Relaxed crystal structures

CaNiGeH (P4/nmm), relaxed in PBEsol:
{"group": "P4/nmm", "origin": 2, "cell": {"a": 3.946, "c": 7.556}, "sites": [["Ca", "2c", 0.25, 0.25, 0.3484], ["Ni", "2a", 0.75, 0.25, 0], ["Ge", "2c", 0.25, 0.25, 0.8379], ["H", "2b", 0.75, 0.25, 0.5]]}

SrNiGeH (P4/nmm), relaxed in r2SCAN:
{"group": "P4/nmm", "origin": 2, "cell": {"a": 4.101, "c": 8.364}, "sites": [["Sr", "2c", 0.25, 0.25, 0.3369], ["Ni", "2a", 0.75, 0.25, 0], ["Ge", "2c", 0.25, 0.25, 0.8674], ["H", "2b", 0.75, 0.25, 0.5]]}

NaNiGe (P4/nmm), relaxed in r2SCAN:
{"group": "P4/nmm", "origin": 2, "cell": {"a": 4.107, "c": 6.519}, "sites": [["Na", "2c", 0.25, 0.25, 0.3404], ["Ni", "2a", 0.75, 0.25, 0], ["Ge", "2c", 0.25, 0.25, 0.8274]]}

NaCoGe (P4/nmm), no spin, relaxed in r2SCAN:
{"group": "P4/nmm", "origin": 2, "cell": {"a": 3.92, "c": 6.891}, "sites": [["Na", "2c", 0.25, 0.25, 0.3437], ["Co", "2a", 0.75, 0.25, 0], ["Ge", "2c", 0.25, 0.25, 0.8212]]}

LiNiGe (P4/nmm), relaxed in r2SCAN:
{"group": "P4/nmm", "origin": 2, "cell": {"a": 3.922, "c": 5.903}, "sites": [["Li", "2c", 0.25, 0.25, 0.3218], ["Ni", "2a", 0.75, 0.25, 0], ["Ge", "2c", 0.25, 0.25, 0.7872]]}

NaLiNi2Ge2 (P4mm), relaxed in r2SCAN:
{"group": "P4mm", "cell": {"a": 4.02, "c": 6.382}, "sites": [["Na", "1a", 0, 0, 0.347], ["Li", "1b", 0.5, 0.5, 0.7011], ["Ni", "2c", 0.5, 0, -0.009], ["Ge", "1a", 0, 0, 0.8075], ["Ge", "1b", 0.5, 0.5, 0.1775]]}

Na2Ni2GeSi (P4mm), relaxed in PBEsol:
{"group": "P4mm", "cell": {"a": 4.056, "c": 6.492}, "sites": [["Na", "1a", 0, 0, 0.35], ["Na", "1b", 0.5, 0.5, 0.662], ["Ni", "2c", 0.5, 0, -0.0014], ["Si", "1a", 0, 0, 0.8458], ["Ge", "1b", 0.5, 0.5, 0.1788]]}

Na2CoNiGe2 (P-4m2), relaxed in r2SCAN:
{"group": "P-4m2", "cell": {"a": 4.069, "c": 6.611}, "sites": [["Na", "2g", 0, 0.5, 0.3412], ["Ni", "1a", 0, 0, 0], ["Co", "1b", 0.5, 0.5, 0], ["Ge", "2g", 0, 0.5, 0.8234]]}

Na2NiRhGe2 (P-4m2), relaxed in PBEsol:
{"group": "P-4m2", "cell": {"a": 4.011, "c": 6.877}, "sites": [["Na", "2g", 0, 0.5, 0.346], ["Ni", "1a", 0, 0, 0], ["Rh", "1b", 0.5, 0.5, 0], ["Ge", "2g", 0, 0.5, 0.8075]]}

Na2NiRhGe2 (P-4m2), relaxed in r2SCAN:
{"group": "P-4m2", "cell": {"a": 4.051, "c": 6.833}, "sites": [["Na", "2g", 0, 0.5, 0.3442], ["Ni", "1a", 0, 0, 0], ["Rh", "1b", 0.5, 0.5, 0], ["Ge", "2g", 0, 0.5, 0.8092]]}

YbNiGeH (P4/nmm), relaxed in PBEsol:
{"group": "P4/nmm", "origin": 2, "cell": {"a": 3.859, "c": 7.231}, "sites": [["Yb", "2c", 0.25, 0.25, 0.3484], ["Ni", "2a", 0.75, 0.25, 0], ["Ge", "2c", 0.25, 0.25, 0.8171], ["H", "2b", 0.75, 0.25, 0.5]]}

Li2Ni2GeSi (P4mm), relaxed in r2SCAN:
{"group": "P4mm", "cell": {"a": 3.878, "c": 5.891}, "sites": [["Li", "1a", 0, 0, 0.333], ["Li", "1b", 0.5, 0.5, 0.682], ["Ni", "2c", 0.5, 0, 0.0001], ["Si", "1a", 0, 0, 0.8072], ["Ge", "1b", 0.5, 0.5, 0.222]]}
